Relaxed structures from a DFT study of N on Si's site in free-standing monolayer WSi2N4

They can include metastable forms and reference structures, such as a clean host or a free molecule. Learned potentials proposed many of the starting structures, and made any amorphous part.

A slab (N145Si71W36, charge +2, net moment 1 μB), relaxed in r2SCAN+rVV10:
252
Lattice="17.354 0 0 -8.677 15.029 0 0 0 23" pbc="T T F"
N 4.345 0.835 7.942
N 2.9 3.344 7.936
N 5.795 3.342 7.942
N 1.45 5.851 7.942
N 4.345 5.853 7.942
N 1.446 0.839 7.96
N 7.239 0.834 7.951
N 10.131 0.836 7.963
N 13.023 0.837 7.975
N 15.912 0.838 7.98
N 0.003 3.338 7.96
N 8.686 3.341 7.955
N 11.575 3.339 7.965
N 14.465 3.337 7.969
N -1.445 5.843 7.962
N 7.239 5.849 7.953
N 10.129 5.847 7.962
N 13.019 5.843 7.967
N -2.892 8.349 7.966
N 0.001 8.353 7.957
N 2.896 8.358 7.951
N 5.79 8.357 7.955
N 8.682 8.354 7.962
N 11.572 8.351 7.968
N -4.339 10.855 7.966
N -1.445 10.855 7.962
N 1.449 10.859 7.96
N 4.343 10.861 7.963
N 7.233 10.86 7.965
N 10.123 10.858 7.967
N -5.786 13.362 7.962
N -2.889 13.359 7.957
N 0.005 13.36 7.96
N 2.898 13.363 7.968
N 5.789 13.365 7.975
N 8.676 13.364 7.969
Si 2.899 1.673 8.414
Si 5.793 1.671 8.42
Si 8.684 1.671 8.433
Si 11.575 1.671 8.446
Si -1.443 4.173 8.44
Si 1.452 4.179 8.414
Si 4.347 4.18 8.412
Si 7.239 4.178 8.426
Si 10.13 4.176 8.438
Si 13.02 4.173 8.446
Si -2.89 6.679 8.443
Si 0.003 6.682 8.429
Si 2.897 6.686 8.42
Si 5.791 6.686 8.426
Si 8.684 6.684 8.436
Si 11.574 6.681 8.444
Si -4.337 9.186 8.446
Si -1.445 9.185 8.439
Si 1.448 9.188 8.433
Si 4.342 9.191 8.433
Si 7.235 9.19 8.438
Si 10.126 9.188 8.444
Si -5.785 11.692 8.443
Si -2.891 11.69 8.439
Si 0.002 11.691 8.438
Si 2.895 11.693 8.441
Si 5.788 11.695 8.446
Si 8.678 11.694 8.446
Si -7.232 14.198 8.44
Si -4.336 14.196 8.429
Si -1.442 14.195 8.433
Si 1.451 14.195 8.441
Si 0.003 1.672 8.452
Si 14.466 1.671 8.457
Si 4.343 14.197 8.453
Si 7.233 14.198 8.457
N 0.005 1.673 10.201
N 2.905 1.674 10.155
N 5.795 1.671 10.163
N 8.682 1.67 10.176
N 11.575 1.67 10.189
N 14.471 1.669 10.202
N -1.442 4.164 10.183
N 1.456 4.184 10.155
N 4.354 4.184 10.154
N 7.242 4.179 10.169
N 10.131 4.177 10.181
N 13.022 4.17 10.189
N -2.89 6.676 10.186
N 0.001 6.68 10.172
N 2.898 6.689 10.163
N 5.794 6.688 10.169
N 8.687 6.686 10.179
N 11.577 6.682 10.188
N -4.338 9.185 10.189
N -1.447 9.183 10.182
N 1.446 9.186 10.176
N 4.341 9.189 10.176
N 7.237 9.191 10.181
N 10.128 9.19 10.188
N -5.787 11.694 10.186
N -2.894 11.689 10.182
N -0.002 11.689 10.181
N 2.892 11.691 10.184
N 5.787 11.695 10.189
N 8.676 11.697 10.189
N -7.238 14.203 10.183
N -4.338 14.195 10.172
N -1.445 14.194 10.176
N 1.447 14.194 10.184
N 4.341 14.196 10.195
N 7.234 14.203 10.202
W 2.895 0.007 11.409
W 5.785 0.003 11.415
W 8.675 0.001 11.423
W 11.568 -0.001 11.434
W 14.465 0.002 11.448
W 1.471 2.52 11.401
W 4.353 2.514 11.396
W 7.236 2.508 11.414
W 10.125 2.507 11.425
W 13.021 2.502 11.44
W -2.887 5.004 11.429
W 0.007 5.009 11.409
W 2.907 5.019 11.396
W 5.797 5.017 11.407
W 8.684 5.014 11.42
W 11.575 5.01 11.431
W -4.332 7.514 11.435
W -1.443 7.511 11.425
W 1.449 7.514 11.415
W 4.343 7.518 11.414
W 7.238 7.519 11.42
W 10.13 7.519 11.43
W -5.782 10.026 11.435
W -2.892 10.02 11.429
W -0.001 10.018 11.424
W 2.892 10.018 11.423
W 5.787 10.021 11.425
W 8.68 10.025 11.431
W -7.233 12.532 11.429
W -4.34 12.53 11.425
W -1.449 12.524 11.424
W 1.444 12.523 11.428
W 4.337 12.524 11.434
W 7.231 12.531 11.44
W 0.001 0.009 11.454
W -1.438 2.502 11.454
N 2.915 1.691 12.629
N 1.475 4.185 12.629
N 4.352 4.183 12.644
N 0.067 1.709 12.737
N 5.783 1.676 12.656
N 8.671 1.672 12.664
N 11.56 1.671 12.672
N 14.464 1.663 12.695
N -1.435 4.17 12.66
N 7.235 4.179 12.658
N 10.124 4.177 12.669
N 13.02 4.173 12.677
N -2.88 6.669 12.678
N 0.007 6.67 12.66
N 2.896 6.676 12.656
N 5.79 6.682 12.658
N 8.682 6.683 12.668
N 11.575 6.68 12.677
N -4.335 9.187 12.679
N -1.445 9.18 12.67
N 1.444 9.178 12.665
N 4.337 9.179 12.664
N 7.233 9.185 12.669
N 10.126 9.19 12.677
N -5.788 11.705 12.678
N -2.896 11.693 12.67
N -0.005 11.687 12.669
N 2.886 11.684 12.671
N 5.781 11.681 12.672
N 8.677 11.695 12.677
N -7.23 14.207 12.66
N -4.344 14.206 12.66
N -1.453 14.197 12.665
N 1.438 14.192 12.671
N 4.331 14.19 12.682
N 7.226 14.2 12.695
N 0.215 1.795 14.165
Si 2.894 1.72 14.356
Si 5.772 1.677 14.4
Si 8.66 1.669 14.408
Si 11.544 1.662 14.419
Si -1.434 4.064 14.386
Si 1.49 4.152 14.356
Si 4.367 4.191 14.385
Si 7.24 4.179 14.401
Si 10.125 4.175 14.413
Si 13.021 4.156 14.423
Si -2.875 6.639 14.424
Si -0.002 6.643 14.401
Si 2.892 6.665 14.4
Si 5.793 6.685 14.401
Si 8.684 6.684 14.411
Si 11.577 6.677 14.421
Si -4.34 9.184 14.424
Si -1.452 9.169 14.414
Si 1.434 9.167 14.409
Si 4.329 9.171 14.408
Si 7.231 9.187 14.413
Si 10.124 9.193 14.421
Si -5.811 11.725 14.424
Si -2.909 11.692 14.414
Si -0.016 11.68 14.413
Si 2.876 11.677 14.417
Si 5.765 11.672 14.418
Si 8.663 11.704 14.423
Si -4.372 14.211 14.401
Si -1.468 14.193 14.409
Si 1.426 14.187 14.417
Si 4.319 14.183 14.434
Si -7.321 14.261 14.386
Si 14.452 1.615 14.467
Si 7.178 14.214 14.467
N 1.326 1.005 14.725
N 0.087 3.151 14.724
N 7.208 0.836 14.882
N 10.093 0.829 14.889
N 12.954 0.821 14.9
N 4.303 0.855 14.874
N 5.793 3.346 14.875
N 8.675 3.34 14.884
N 11.562 3.335 14.891
N 14.458 3.311 14.893
N 2.929 3.361 14.861
N -1.418 5.758 14.883
N 1.445 5.805 14.874
N 4.347 5.85 14.875
N 7.235 5.848 14.881
N 10.126 5.845 14.891
N 13.02 5.83 14.898
N -2.891 8.325 14.893
N -0.008 8.318 14.883
N 2.881 8.33 14.882
N 5.783 8.349 14.884
N 11.569 8.35 14.898
N 8.678 8.352 14.891
N -1.463 10.845 14.888
N 1.427 10.837 14.888
N 4.318 10.832 14.889
N -4.359 10.869 14.893
N 7.223 10.851 14.891
N 10.112 10.866 14.898
N 2.863 13.343 14.893
N 5.742 13.314 14.9
N -5.846 13.427 14.882
N -2.924 13.368 14.883
N -0.025 13.352 14.888
N 8.65 13.371 14.893
N 15.731 0.733 15.064

A slab (N145Si71W36, charge +1), relaxed in r2SCAN+rVV10:
252
Lattice="17.354 0 0 -8.677 15.029 0 0 0 23" pbc="T T F"
N 1.445 0.839 7.942
N 4.345 0.835 7.922
N 7.239 0.834 7.928
N 10.132 0.836 7.94
N 0.003 3.338 7.942
N 2.899 3.344 7.916
N 5.795 3.342 7.921
N 8.686 3.341 7.932
N 11.576 3.34 7.943
N -1.445 5.841 7.944
N 7.239 5.85 7.93
N 10.13 5.847 7.94
N 13.019 5.843 7.947
N 1.45 5.851 7.922
N 4.345 5.852 7.92
N -2.892 8.349 7.945
N 0.001 8.352 7.935
N 2.896 8.358 7.928
N 5.79 8.357 7.932
N 8.682 8.355 7.94
N 11.572 8.351 7.946
N -4.339 10.856 7.945
N -1.446 10.855 7.94
N 1.449 10.859 7.937
N 4.343 10.862 7.94
N 7.234 10.861 7.943
N 10.123 10.859 7.947
N -5.787 13.363 7.944
N -2.89 13.359 7.935
N 0.005 13.36 7.937
N 2.898 13.363 7.943
N 13.024 0.837 7.955
N 15.912 0.838 7.963
N 14.465 3.337 7.951
N 5.79 13.366 7.955
N 8.676 13.365 7.951
Si 0.003 1.672 8.442
Si 2.898 1.673 8.401
Si 5.793 1.671 8.405
Si 8.685 1.671 8.418
Si 11.576 1.671 8.433
Si 14.466 1.671 8.449
Si -1.444 4.171 8.431
Si 1.452 4.179 8.401
Si 4.347 4.18 8.398
Si 7.241 4.178 8.411
Si 10.131 4.176 8.423
Si 13.02 4.173 8.434
Si -2.89 6.678 8.431
Si 0.002 6.682 8.416
Si 2.897 6.687 8.405
Si 5.792 6.687 8.411
Si 8.685 6.684 8.421
Si 11.574 6.681 8.431
Si -4.337 9.186 8.433
Si -1.446 9.185 8.426
Si 1.448 9.189 8.418
Si 4.343 9.192 8.418
Si 7.236 9.191 8.423
Si 10.127 9.189 8.431
Si -5.785 11.692 8.431
Si -2.892 11.69 8.426
Si 0.002 11.691 8.424
Si 2.895 11.694 8.426
Si 5.788 11.695 8.433
Si 8.677 11.695 8.434
Si -7.233 14.198 8.431
Si -4.336 14.196 8.416
Si -1.442 14.194 8.418
Si 1.451 14.195 8.426
Si 4.343 14.197 8.44
Si 7.233 14.198 8.449
N 2.905 1.675 10.139
N 5.796 1.671 10.145
N 1.457 4.184 10.139
N 4.355 4.184 10.136
N 7.243 4.179 10.15
N 2.898 6.69 10.145
N 5.794 6.689 10.15
N 0.005 1.673 10.188
N 8.683 1.67 10.156
N 11.575 1.669 10.17
N 14.472 1.669 10.189
N -1.442 4.163 10.17
N 10.132 4.177 10.161
N 13.023 4.169 10.173
N -2.89 6.676 10.169
N 0.001 6.681 10.155
N 8.688 6.686 10.16
N 11.578 6.682 10.169
N -4.337 9.185 10.171
N -1.447 9.183 10.164
N 1.445 9.187 10.157
N 4.341 9.19 10.156
N 7.237 9.192 10.161
N 10.129 9.191 10.169
N -5.787 11.694 10.169
N -2.894 11.689 10.164
N -0.001 11.689 10.162
N 2.892 11.691 10.164
N 5.787 11.695 10.17
N 8.676 11.699 10.173
N -7.24 14.204 10.17
N -4.337 14.195 10.155
N -1.445 14.193 10.157
N 1.447 14.193 10.164
N 4.34 14.196 10.175
N 7.235 14.204 10.189
W -0.003 0.012 11.447
W 2.895 0.004 11.393
W 5.788 0.002 11.398
W 8.677 0 11.406
W 11.569 -0.001 11.418
W 14.461 0 11.436
W -1.438 2.497 11.447
W 1.473 2.521 11.387
W 4.355 2.512 11.379
W 7.239 2.507 11.397
W 10.126 2.507 11.408
W 13.02 2.499 11.427
W -2.886 5.004 11.416
W 0.005 5.011 11.393
W 2.907 5.021 11.379
W 5.798 5.018 11.389
W 8.685 5.015 11.403
W 11.576 5.009 11.415
W -4.332 7.514 11.421
W -1.443 7.511 11.41
W 1.449 7.517 11.398
W 4.344 7.521 11.397
W 7.239 7.52 11.403
W 10.131 7.52 11.414
W -5.782 10.025 11.421
W -2.891 10.02 11.414
W -0.001 10.019 11.408
W 2.892 10.02 11.406
W 5.787 10.021 11.408
W 8.68 10.026 11.415
W -7.233 12.533 11.416
W -4.34 12.529 11.41
W -1.448 12.524 11.408
W 1.444 12.524 11.411
W 4.337 12.525 11.418
W 7.227 12.532 11.427
N 2.917 1.688 12.61
N 5.786 1.675 12.638
N 8.671 1.672 12.649
N -1.433 4.171 12.649
N 1.474 4.187 12.61
N 4.354 4.184 12.626
N 7.236 4.18 12.641
N 0.008 6.671 12.646
N 2.897 6.678 12.638
N 5.791 6.682 12.641
N 4.337 9.179 12.649
N -7.228 14.208 12.649
N -4.342 14.206 12.646
N 0.062 1.706 12.723
N 11.557 1.67 12.658
N 14.455 1.661 12.69
N 10.124 4.178 12.655
N 13.02 4.173 12.666
N -2.88 6.67 12.666
N 8.682 6.683 12.653
N 11.576 6.68 12.665
N -4.334 9.187 12.667
N -1.445 9.181 12.657
N 1.445 9.179 12.651
N 7.233 9.185 12.655
N 10.126 9.19 12.665
N -5.787 11.706 12.666
N -2.895 11.693 12.658
N -0.005 11.687 12.656
N 2.886 11.683 12.658
N 5.778 11.679 12.658
N 8.677 11.694 12.666
N -1.452 14.197 12.651
N 1.437 14.193 12.659
N 4.328 14.189 12.672
N 7.219 14.193 12.69
N 0.24 1.809 14.149
Si 2.902 1.721 14.338
Si 1.495 4.158 14.338
Si 5.775 1.678 14.38
Si 8.659 1.669 14.389
Si 11.538 1.661 14.401
Si -1.432 4.056 14.373
Si 4.371 4.194 14.364
Si 7.242 4.181 14.381
Si 10.127 4.175 14.395
Si 13.025 4.151 14.407
Si -2.874 6.636 14.409
Si -0.002 6.642 14.384
Si 2.894 6.668 14.379
Si 5.795 6.687 14.381
Si 8.686 6.685 14.393
Si 11.579 6.676 14.405
Si -4.34 9.184 14.408
Si -1.453 9.168 14.397
Si 1.433 9.167 14.39
Si 4.329 9.17 14.389
Si 7.233 9.188 14.395
Si 10.125 9.195 14.405
Si -5.813 11.728 14.409
Si -2.91 11.692 14.397
Si -0.017 11.68 14.396
Si 2.875 11.676 14.4
Si 5.761 11.667 14.401
Si 8.661 11.71 14.407
Si -4.373 14.212 14.384
Si -1.468 14.192 14.39
Si 1.425 14.186 14.4
Si 4.317 14.182 14.423
Si -7.327 14.267 14.373
Si 14.454 1.599 14.468
Si 7.165 14.224 14.468
N 1.337 1.013 14.706
N 0.099 3.157 14.706
N 2.935 3.365 14.843
N 7.208 0.836 14.87
N 10.086 0.829 14.878
N 12.938 0.819 14.891
N 4.309 0.857 14.86
N 5.796 3.347 14.86
N 8.675 3.341 14.871
N 11.561 3.335 14.88
N 14.459 3.308 14.887
N -1.416 5.756 14.873
N 1.45 5.809 14.86
N 7.237 5.848 14.868
N 10.126 5.845 14.88
N 13.021 5.828 14.889
N 4.35 5.851 14.86
N -2.891 8.324 14.884
N -0.008 8.317 14.872
N 2.882 8.329 14.869
N 5.784 8.348 14.871
N 11.569 8.35 14.888
N 8.679 8.352 14.88
N -1.465 10.844 14.878
N 1.425 10.835 14.877
N 4.314 10.826 14.878
N 7.222 10.85 14.88
N -4.36 10.869 14.884
N 10.111 10.868 14.889
N 2.858 13.34 14.885
N 5.732 13.3 14.891
N -5.846 13.43 14.873
N -2.925 13.369 14.872
N -0.027 13.351 14.877
N 8.647 13.373 14.887
N 15.695 0.713 15.084

A slab (N145Si71W36, charge +1, net moment 2 μB), relaxed in r2SCAN+rVV10:
252
Lattice="17.354 0 0 -8.677 15.029 0 0 0 23" pbc="T T F"
N 4.345 0.835 7.936
N 7.239 0.834 7.944
N 2.899 3.344 7.93
N 5.794 3.342 7.935
N 8.686 3.341 7.948
N 7.238 5.849 7.946
N 1.449 5.851 7.936
N 4.345 5.852 7.935
N 0.001 8.353 7.95
N 2.896 8.358 7.944
N 5.789 8.357 7.948
N -2.889 13.359 7.95
N 1.446 0.839 7.954
N 10.131 0.836 7.956
N 13.023 0.837 7.97
N 15.912 0.838 7.974
N 0.003 3.338 7.954
N 11.575 3.339 7.959
N 14.465 3.337 7.964
N -1.445 5.842 7.956
N 10.129 5.847 7.956
N 13.019 5.843 7.961
N -2.892 8.349 7.959
N 8.682 8.354 7.956
N 11.572 8.351 7.961
N -4.339 10.855 7.959
N -1.445 10.855 7.955
N 1.449 10.859 7.953
N 4.343 10.861 7.956
N 7.233 10.86 7.959
N 10.123 10.858 7.961
N -5.786 13.362 7.956
N 0.005 13.36 7.953
N 2.898 13.363 7.961
N 5.789 13.365 7.969
N 8.676 13.364 7.963
Si 2.899 1.673 8.416
Si 5.792 1.671 8.421
Si 8.684 1.671 8.434
Si 11.575 1.671 8.448
Si -1.443 4.173 8.442
Si 1.452 4.179 8.416
Si 4.347 4.18 8.413
Si 7.239 4.178 8.428
Si 10.13 4.176 8.439
Si 13.02 4.173 8.447
Si -2.89 6.679 8.444
Si 0.003 6.682 8.43
Si 2.897 6.686 8.421
Si 5.791 6.686 8.428
Si 8.683 6.684 8.438
Si 11.574 6.681 8.445
Si -4.337 9.186 8.447
Si -1.445 9.185 8.44
Si 1.448 9.188 8.434
Si 4.342 9.19 8.434
Si 7.235 9.19 8.439
Si 10.126 9.188 8.445
Si -5.785 11.692 8.444
Si -2.891 11.69 8.44
Si 0.002 11.691 8.439
Si 2.895 11.693 8.443
Si 5.788 11.694 8.448
Si 8.678 11.694 8.447
Si -7.232 14.198 8.442
Si -4.336 14.196 8.43
Si -1.442 14.195 8.434
Si 1.45 14.195 8.443
Si 0.003 1.672 8.454
Si 14.466 1.671 8.46
Si 4.342 14.197 8.455
Si 7.233 14.198 8.459
N 0.004 1.673 10.198
N 2.905 1.674 10.152
N 5.795 1.67 10.159
N 8.682 1.67 10.173
N 11.575 1.67 10.186
N 14.471 1.669 10.2
N -1.442 4.164 10.181
N 1.456 4.184 10.152
N 4.353 4.184 10.151
N 7.242 4.179 10.166
N 10.131 4.177 10.177
N 13.022 4.17 10.186
N -2.89 6.676 10.183
N 0.001 6.68 10.168
N 2.898 6.689 10.159
N 5.793 6.688 10.166
N 8.686 6.685 10.176
N 11.577 6.681 10.184
N -4.338 9.185 10.186
N -1.447 9.183 10.179
N 1.446 9.186 10.173
N 4.341 9.189 10.173
N 7.236 9.191 10.177
N 10.128 9.19 10.184
N -5.787 11.694 10.182
N -2.894 11.689 10.179
N -0.002 11.689 10.178
N 2.892 11.691 10.181
N 5.787 11.695 10.186
N 8.675 11.698 10.186
N -7.239 14.203 10.18
N -4.338 14.195 10.168
N -1.446 14.193 10.173
N 1.447 14.194 10.181
N 4.341 14.196 10.193
N 7.234 14.203 10.2
W 2.895 0.007 11.409
W 5.785 0.003 11.415
W 8.675 0.001 11.423
W 11.567 -0.001 11.433
W 14.464 0.002 11.449
W 1.471 2.52 11.401
W 4.354 2.514 11.395
W 7.235 2.508 11.414
W 10.125 2.506 11.424
W 13.021 2.501 11.44
W -2.887 5.004 11.429
W 0.008 5.009 11.409
W 2.907 5.019 11.396
W 5.796 5.017 11.407
W 8.684 5.014 11.42
W 11.575 5.01 11.43
W -4.333 7.514 11.434
W -1.443 7.511 11.424
W 1.449 7.514 11.415
W 4.343 7.518 11.414
W 7.237 7.519 11.42
W 10.13 7.519 11.429
W -5.783 10.025 11.434
W -2.892 10.02 11.429
W -0.001 10.018 11.423
W 2.892 10.018 11.423
W 5.786 10.02 11.424
W 8.679 10.025 11.43
W -7.233 12.532 11.429
W -4.34 12.529 11.424
W -1.449 12.525 11.423
W 1.443 12.523 11.427
W 4.336 12.524 11.433
W 7.23 12.531 11.44
W 0.002 0.01 11.455
W -1.437 2.502 11.455
N 2.916 1.691 12.631
N 1.476 4.185 12.631
N 4.352 4.183 12.646
N 0.069 1.71 12.741
N 5.783 1.676 12.659
N 8.671 1.672 12.667
N 11.559 1.671 12.675
N 14.464 1.663 12.698
N -1.435 4.171 12.662
N 7.235 4.179 12.661
N 10.124 4.177 12.671
N 13.02 4.172 12.679
N -2.88 6.67 12.68
N 0.007 6.67 12.663
N 2.896 6.676 12.658
N 5.79 6.682 12.66
N 8.681 6.682 12.67
N 11.575 6.68 12.679
N -4.335 9.187 12.681
N -1.445 9.18 12.672
N 1.444 9.178 12.668
N 4.337 9.179 12.667
N 7.233 9.185 12.671
N 10.126 9.19 12.679
N -5.788 11.705 12.68
N -2.896 11.693 12.672
N -0.006 11.686 12.671
N 2.886 11.683 12.674
N 5.781 11.68 12.674
N 8.677 11.695 12.679
N -7.23 14.206 12.662
N -4.344 14.205 12.663
N -1.453 14.196 12.668
N 1.437 14.192 12.674
N 4.33 14.19 12.685
N 7.226 14.2 12.698
N 0.217 1.796 14.165
Si 2.894 1.72 14.353
Si 5.771 1.677 14.398
Si 8.66 1.669 14.406
Si 11.543 1.662 14.416
Si -1.435 4.065 14.385
Si 1.49 4.152 14.354
Si 4.366 4.191 14.383
Si 7.239 4.179 14.399
Si 10.125 4.174 14.411
Si 13.02 4.155 14.421
Si -2.876 6.639 14.422
Si -0.002 6.643 14.399
Si 2.891 6.665 14.398
Si 5.792 6.685 14.399
Si 8.683 6.683 14.409
Si 11.577 6.676 14.419
Si -4.34 9.184 14.421
Si -1.452 9.169 14.411
Si 1.434 9.167 14.407
Si 4.328 9.171 14.406
Si 7.231 9.186 14.411
Si 10.124 9.193 14.419
Si -5.812 11.725 14.421
Si -2.909 11.692 14.411
Si -0.016 11.68 14.411
Si 2.875 11.676 14.415
Si 5.764 11.672 14.416
Si 8.662 11.704 14.42
Si -4.372 14.211 14.399
Si -1.468 14.193 14.407
Si 1.426 14.186 14.415
Si 4.318 14.183 14.432
Si -7.321 14.259 14.384
Si 14.453 1.614 14.467
Si 7.177 14.215 14.466
N 1.326 1.004 14.731
N 0.087 3.153 14.731
N 7.208 0.836 14.888
N 10.092 0.829 14.894
N 12.953 0.821 14.905
N 4.303 0.855 14.879
N 5.793 3.345 14.881
N 8.675 3.34 14.89
N 11.562 3.335 14.897
N 14.457 3.311 14.899
N 2.929 3.361 14.867
N -1.418 5.759 14.888
N 1.445 5.805 14.879
N 4.347 5.849 14.881
N 7.235 5.847 14.887
N 10.125 5.845 14.896
N 13.02 5.83 14.903
N -2.891 8.325 14.898
N -0.008 8.318 14.888
N 2.881 8.33 14.888
N 5.783 8.348 14.889
N 11.568 8.349 14.903
N 8.678 8.352 14.896
N -1.464 10.845 14.893
N 1.427 10.836 14.893
N 4.317 10.831 14.894
N -4.36 10.869 14.898
N 7.223 10.851 14.896
N 10.112 10.866 14.903
N 2.863 13.342 14.899
N 5.741 13.313 14.905
N -5.846 13.427 14.888
N -2.924 13.368 14.888
N -0.026 13.352 14.893
N 8.65 13.371 14.898
N 15.729 0.732 15.07

A slab (N145Si71W36, net moment 1 μB), relaxed in r2SCAN+rVV10:
252
Lattice="17.354 0 0 -8.677 15.029 0 0 0 23" pbc="T T F"
N 1.446 0.839 7.945
N 4.345 0.835 7.926
N 7.239 0.834 7.933
N 10.131 0.836 7.946
N 0.003 3.338 7.945
N 2.899 3.344 7.92
N 5.795 3.342 7.925
N 8.686 3.341 7.938
N 11.576 3.339 7.949
N -1.445 5.842 7.947
N 7.239 5.85 7.936
N 10.13 5.847 7.945
N 1.45 5.851 7.926
N 4.345 5.852 7.925
N -2.892 8.349 7.949
N 0.001 8.353 7.939
N 2.896 8.358 7.933
N 5.79 8.357 7.938
N 8.682 8.355 7.945
N -4.339 10.856 7.949
N -1.445 10.855 7.945
N 1.449 10.859 7.943
N 4.343 10.862 7.946
N 7.233 10.861 7.949
N -5.787 13.362 7.946
N -2.89 13.359 7.939
N 0.005 13.36 7.943
N 13.023 0.837 7.96
N 15.912 0.838 7.965
N 14.465 3.337 7.955
N 13.019 5.843 7.951
N 11.572 8.351 7.951
N 10.123 10.858 7.951
N 2.899 13.363 7.95
N 5.79 13.365 7.96
N 8.676 13.364 7.955
Si 2.899 1.673 8.414
Si 5.793 1.671 8.419
Si 8.684 1.671 8.432
Si 11.575 1.671 8.446
Si -1.443 4.172 8.441
Si 1.452 4.179 8.414
Si 4.347 4.18 8.411
Si 7.24 4.178 8.425
Si 10.13 4.176 8.437
Si 13.02 4.173 8.446
Si -2.89 6.679 8.442
Si 0.003 6.682 8.428
Si 2.898 6.687 8.419
Si 5.792 6.686 8.425
Si 8.684 6.684 8.435
Si 11.574 6.681 8.443
Si -4.337 9.186 8.444
Si -1.445 9.186 8.438
Si 1.448 9.189 8.432
Si 4.343 9.191 8.432
Si 7.235 9.19 8.437
Si 10.126 9.188 8.443
Si -5.785 11.692 8.442
Si -2.891 11.69 8.438
Si 0.002 11.691 8.437
Si 2.895 11.693 8.44
Si 5.788 11.694 8.446
Si 8.677 11.694 8.446
Si -7.232 14.198 8.441
Si -4.336 14.196 8.428
Si -1.442 14.195 8.432
Si 1.451 14.195 8.44
Si 0.003 1.672 8.452
Si 14.466 1.671 8.459
Si 4.343 14.197 8.453
Si 7.233 14.198 8.459
N 2.905 1.674 10.146
N 1.456 4.184 10.146
N 4.354 4.184 10.145
N 0.004 1.673 10.193
N 5.796 1.671 10.153
N 8.682 1.67 10.166
N 11.575 1.67 10.18
N 14.472 1.669 10.195
N -1.442 4.163 10.176
N 7.242 4.179 10.159
N 10.131 4.177 10.171
N 13.022 4.169 10.18
N -2.89 6.676 10.177
N 0.001 6.681 10.162
N 2.898 6.689 10.153
N 5.794 6.688 10.159
N 8.687 6.686 10.169
N 11.577 6.682 10.178
N -4.338 9.185 10.179
N -1.447 9.183 10.172
N 1.446 9.186 10.166
N 4.341 9.189 10.166
N 7.237 9.191 10.171
N 10.128 9.191 10.178
N -5.787 11.694 10.177
N -2.894 11.69 10.172
N -0.001 11.689 10.171
N 2.892 11.691 10.174
N 5.787 11.695 10.18
N 8.675 11.698 10.18
N -7.239 14.204 10.176
N -4.337 14.195 10.162
N -1.445 14.194 10.166
N 1.447 14.194 10.174
N 4.341 14.196 10.186
N 7.234 14.204 10.195
W 2.896 0.007 11.406
W 5.786 0.003 11.411
W 8.676 0 11.419
W 11.567 -0.001 11.43
W 14.462 0.001 11.447
W 1.471 2.519 11.399
W 4.355 2.513 11.392
W 7.237 2.508 11.41
W 10.124 2.506 11.421
W 13.021 2.5 11.438
W -2.887 5.005 11.426
W 0.008 5.01 11.406
W 2.907 5.02 11.392
W 5.796 5.017 11.403
W 8.684 5.014 11.416
W 11.575 5.009 11.427
W -4.332 7.514 11.431
W -1.443 7.512 11.421
W 1.449 7.515 11.411
W 4.344 7.518 11.41
W 7.238 7.519 11.416
W 10.13 7.519 11.426
W -5.782 10.025 11.431
W -2.892 10.02 11.425
W -0.001 10.018 11.42
W 2.892 10.019 11.419
W 5.786 10.02 11.421
W 8.679 10.025 11.427
W -7.233 12.532 11.426
W -4.34 12.529 11.421
W -1.448 12.525 11.42
W 1.444 12.523 11.424
W 4.336 12.523 11.43
W 7.229 12.532 11.438
W 0.001 0.01 11.454
W -1.437 2.501 11.454
N 2.917 1.691 12.63
N 1.476 4.186 12.63
N 4.352 4.183 12.645
N 0.069 1.71 12.742
N 5.783 1.676 12.657
N 8.671 1.672 12.667
N 11.559 1.671 12.675
N 14.462 1.663 12.701
N -1.435 4.172 12.662
N 7.235 4.179 12.66
N 10.124 4.177 12.672
N 13.02 4.172 12.68
N -2.88 6.67 12.68
N 0.007 6.671 12.662
N 2.896 6.676 12.657
N 5.79 6.682 12.66
N 8.682 6.683 12.67
N 11.575 6.68 12.679
N -4.334 9.187 12.681
N -1.445 9.181 12.672
N 1.445 9.178 12.667
N 4.337 9.179 12.667
N 7.233 9.185 12.672
N 10.126 9.19 12.679
N -5.787 11.705 12.68
N -2.895 11.693 12.672
N -0.005 11.687 12.671
N 2.886 11.683 12.675
N 5.78 11.68 12.675
N 8.677 11.695 12.68
N -7.228 14.206 12.662
N -4.343 14.205 12.662
N -1.453 14.196 12.667
N 1.437 14.192 12.675
N 4.329 14.189 12.686
N 7.225 14.199 12.701
N 0.22 1.797 14.164
Si 2.896 1.72 14.349
Si 1.491 4.153 14.349
Si 5.772 1.677 14.393
Si 8.66 1.669 14.402
Si 11.543 1.661 14.412
Si -1.435 4.065 14.38
Si 4.367 4.191 14.378
Si 7.24 4.179 14.394
Si 10.125 4.174 14.407
Si 13.021 4.155 14.417
Si -2.876 6.639 14.417
Si -0.002 6.643 14.395
Si 2.892 6.666 14.393
Si 5.793 6.686 14.394
Si 8.684 6.684 14.405
Si 11.577 6.676 14.415
Si -4.34 9.184 14.417
Si -1.452 9.169 14.407
Si 1.434 9.167 14.402
Si 4.329 9.171 14.402
Si 7.231 9.187 14.407
Si 10.124 9.193 14.415
Si -5.812 11.725 14.417
Si -2.909 11.692 14.407
Si -0.016 11.68 14.406
Si 2.875 11.676 14.411
Si 5.764 11.671 14.412
Si 8.662 11.705 14.417
Si -4.372 14.211 14.395
Si -1.468 14.193 14.402
Si 1.426 14.186 14.411
Si 4.317 14.182 14.429
Si -7.321 14.259 14.38
Si 14.454 1.612 14.465
Si 7.176 14.217 14.465
N 1.329 1.004 14.732
N 0.088 3.154 14.732
N 7.208 0.836 14.891
N 10.092 0.829 14.898
N 12.952 0.82 14.909
N 4.304 0.855 14.882
N 5.793 3.346 14.883
N 8.675 3.34 14.893
N 11.562 3.335 14.901
N 14.458 3.311 14.903
N 2.929 3.361 14.869
N -1.418 5.759 14.892
N 1.446 5.805 14.882
N 4.347 5.85 14.883
N 7.235 5.848 14.89
N 10.126 5.845 14.9
N 13.02 5.83 14.907
N -2.891 8.325 14.902
N -0.008 8.318 14.892
N 2.881 8.33 14.891
N 5.783 8.348 14.893
N 11.569 8.349 14.907
N 8.678 8.352 14.9
N -1.464 10.844 14.897
N 1.427 10.836 14.897
N 4.317 10.831 14.898
N -4.36 10.869 14.902
N 7.223 10.851 14.901
N 10.112 10.867 14.907
N 2.862 13.342 14.904
N 5.74 13.312 14.909
N -5.845 13.427 14.892
N -2.924 13.368 14.892
N -0.026 13.352 14.897
N 8.65 13.371 14.903
N 15.724 0.729 15.08
